Relaxed structures: Fm-3m RbF(100) on R-3m Ba2NF(10-14)

2 cells of RbF(100) on 1 of Ba2NF(10-14), with [011] along [1-210]; the film is strained by +1.4% and +0.6% in the plane and −0.2% along its normal. The learned potential PET-MAD placed the film on the substrate, for up to three pairs of terminations. DFT then relaxed up to 6 Å on each side of the interface, with the rest of the substrate held and the rest of the film rigid, and the same atoms of each slab alone.

The interface (16 Ba, 22 F, 8 N and 14 Rb atoms), relaxed in r2SCAN+rVV10:
60
Lattice="3.9768 0 0 0 8.0153 0 0 0 53.76" pbc="T T F"
Ba 0.005 0.511 7.081
Ba 3.97 4.147 7.308
F 2.002 6.34 7.269
N 1.993 2.205 7.43
F 0.005 0.23 9.876
Ba 1.984 2.364 9.972
N 0 4.272 9.992
Ba 1.987 6.12 10.096
Ba 0 4.276 12.795
F 1.988 2.158 12.875
N 1.988 6.165 12.875
Ba 0 0.039 12.955
Ba 1.988 6.249 15.618
N 0 0.123 15.698
F 0 4.131 15.698
Ba 1.988 2.012 15.778
Ba 0 0.207 18.44
N 1.988 2.096 18.521
F 1.988 6.104 18.521
Ba 0 3.985 18.601
F 0 0.061 21.343
Ba 1.988 2.18 21.263
N 0 4.069 21.343
Ba 1.988 5.958 21.424
Ba 3.975 4.137 24.114
N 1.986 5.99 24.197
Ba 3.974 7.912 24.217
F 1.986 2.024 24.292
N 3.971 0.065 26.829
Ba 1.987 6.144 26.926
F 3.97 3.988 27.019
Ba 1.983 1.809 27.067
F 1.979 1.94 29.806
F 1.979 5.875 29.844
Rb 3.967 3.929 29.854
Rb 3.968 7.892 29.905
Rb 1.973 1.876 32.652
F 3.962 3.876 32.653
Rb 1.973 5.882 32.663
F 3.961 7.89 32.701
F 1.969 1.863 35.451
Rb 3.957 3.867 35.451
F 1.969 5.871 35.451
Rb 3.957 7.875 35.451
Rb 1.969 1.863 38.241
F 3.957 3.867 38.241
Rb 1.969 5.871 38.241
F 3.957 7.875 38.241
F 1.969 1.863 41.03
Rb 3.957 3.867 41.03
F 1.969 5.871 41.03
Rb 3.957 7.875 41.03
Rb 1.979 1.872 43.818
F 3.956 3.871 43.847
Rb 1.979 5.88 43.818
F 3.956 7.879 43.847
F 1.968 1.863 46.562
Rb 3.957 3.868 46.613
F 1.968 5.87 46.562
Rb 3.957 7.876 46.613

The strained slab of Fm-3m RbF(100) alone (14 F and 14 Rb atoms), relaxed in r2SCAN+rVV10:
28
Lattice="3.9768 0 0 0 8.0153 0 0 0 30.24" pbc="T T F"
Rb 3.947 3.827 6.746
Rb 3.947 7.835 6.746
F 1.959 1.823 6.799
F 1.959 5.831 6.799
Rb 1.959 1.823 9.548
F 3.947 3.828 9.518
Rb 1.959 5.83 9.548
F 3.947 7.836 9.518
F 1.96 1.822 12.332
Rb 3.948 3.826 12.332
F 1.96 5.829 12.332
Rb 3.948 7.833 12.332
Rb 1.96 1.822 15.122
F 3.948 3.826 15.122
Rb 1.96 5.829 15.122
F 3.948 7.833 15.122
F 1.96 1.822 17.911
Rb 3.948 3.826 17.911
F 1.96 5.829 17.911
Rb 3.948 7.833 17.911
Rb 1.97 1.831 20.698
F 3.947 3.829 20.728
Rb 1.97 5.838 20.698
F 3.947 7.837 20.728
F 1.959 1.821 23.442
F 1.959 5.829 23.442
Rb 3.948 3.826 23.494
Rb 3.948 7.834 23.494
